Relaxed surfaces of MgCN2 (Pnma)

Miller indices refer to the conventional cell with roughly a = 10.4 Å, b = 3.3 Å, c = 4.6 Å. A slab's termination, or an adsorbate's site, needn't be the most stable one. Unless it was free, the lattice is the bulk crystal's, which may come from another functional.

A (011) slab (16 C, 16 Mg and 32 N atoms), relaxed in r2SCAN+rVV10:
64
Lattice="5.7735 0 0 0 10.7808 0 0 0 24.4715" pbc="T T F"
N 0.022 2.025 7.321
N 2.909 3.366 7.321
C 0.895 1.308 7.767
C 3.782 4.082 7.767
Mg 3.815 1.443 7.865
Mg 0.928 3.948 7.865
N 1.408 6.023 8.118
N 4.294 10.148 8.118
N 1.822 0.666 8.276
N 4.709 4.725 8.276
C 2.31 6.677 8.589
C 5.197 9.495 8.589
Mg 5.261 6.714 8.789
Mg 2.375 9.457 8.789
N 3.194 7.395 9.097
N 0.307 8.777 9.097
N 3.968 2 9.958
N 1.081 3.39 9.958
Mg 1.925 1.385 10.419
Mg 4.812 4.005 10.419
C 4.834 1.304 10.478
C 1.947 4.086 10.478
N 5.356 6.07 10.822
N 2.469 10.101 10.822
N 5.729 0.679 11.018
N 2.843 4.712 11.018
Mg 3.357 6.776 11.326
Mg 0.47 9.395 11.326
C 0.48 6.696 11.365
C 3.367 9.475 11.365
N 1.344 7.389 11.888
N 4.231 8.782 11.888
N 2.134 1.999 12.584
N 5.021 3.392 12.584
C 2.999 1.306 13.107
Mg 0.121 1.386 13.145
Mg 3.008 4.004 13.145
C 0.112 4.085 13.107
N 3.523 6.069 13.453
N 0.636 10.102 13.453
N 3.896 0.68 13.649
N 1.009 4.71 13.649
C 4.418 6.695 13.993
C 1.532 9.477 13.993
Mg 1.553 6.776 14.053
Mg 4.44 9.396 14.053
N 5.284 7.39 14.513
N 2.398 8.781 14.513
N 0.285 2.004 15.374
N 3.172 3.386 15.374
Mg 3.991 1.324 15.683
Mg 1.104 4.066 15.683
C 1.168 1.286 15.882
C 4.055 4.104 15.882
N 1.657 6.056 16.195
N 4.543 10.115 16.195
N 2.071 0.633 16.354
N 4.958 4.758 16.354
Mg 5.437 6.833 16.607
Mg 2.55 9.338 16.607
C 2.584 6.699 16.705
C 5.47 9.473 16.705
N 3.457 7.415 17.15
N 0.57 8.756 17.15
